Computed properties of FrScSe2 (P63/mmc)

The starting structure is a guess, made by putting other elements into another crystal's structure, with its cell estimated from like compounds, by learned potentials and a fit to DFT's volumes.

We optimised the atoms and lattice with plane-wave r2SCAN in our DFT code, keeping the symmetry. We then ran AM05+SOC (VASP) on the result. For comparison we relaxed it with the hybrid HSE06 (VASP) and PBEsol (our DFT code).

Computing times, on virtual CPUs of a shared AMD EPYC server
Method | k-points | One run
r2SCAN (our DFT code) | 7×7×2 | 34 s on 1 CPU
PBEsol (our DFT code) | 7×7×2 | 28 s on 1 CPU
AM05+SOC (VASP) | 7×7×2 | not given
r2SCAN+D3(BJ) (our DFT code) | 7×7×2 | 37 s on 1 CPU
DD-PBE0 (VASP) | 4×4×1 | not given
HSE06 (VASP) | 4×4×1 | not given
One run is the wall time to compute the 8-atom cell from scratch, at fixed geometry with those k-points, plus any analysis of its bands, orbitals and charges, which differs between methods. One run of DD-PBE0 (VASP) leaves out the run for its permittivity. Semilocal runs correct the energies, forces and stresses of HSE06 (VASP) for a coarse k-mesh, and a single run's time leaves them out.

The HSE06 k-mesh is coarse, which can put its gap about 0.05 eV off.

data_FrScSe2
_symmetry_space_group_name_H-M 'P63/mmc'
_symmetry_Int_Tables_number 194
_cell_length_a 4.064
_cell_length_b 4.064
_cell_length_c 16.818
_cell_angle_alpha 90
_cell_angle_beta 90
_cell_angle_gamma 120
loop_
_atom_site_label
_atom_site_fract_x
_atom_site_fract_y
_atom_site_fract_z
Sc1 0 0 0
Se1 0.6667 0.3333 0.0865
Fr1 0.3333 0.6667 0.25

Sc has 6 Se at 2.76 Å.

At 0 K, r2SCAN finds no imaginary vibration at the zone centre.

Band gap (eV): r2SCAN gives 1.74, HSE06 gives 2.28, PBEsol gives 1.21, AM05+SOC gives 1.15
Formation energy (eV/atom): r2SCAN gives −1.796, HSE06 gives −1.727, PBEsol gives −1.551
Volume per atom (Å³): r2SCAN gives 30.07, HSE06 gives 29.92, PBEsol gives 28.75
Mean static permittivity: r2SCAN gives 14.6, PBEsol gives 16.3
Bulk modulus (GPa): HSE06 gives 41, PBEsol gives 42
Harmonic-mean electron mass (m_e): r2SCAN gives 0.577, HSE06 gives 0.502, PBEsol gives 0.506, AM05+SOC gives 0.555
Harmonic-mean hole mass (m_e): AM05+SOC gives 0.41

In r2SCAN the gap is indirect; the valence edge is mainly Se p; the conduction edge is mainly Sc d.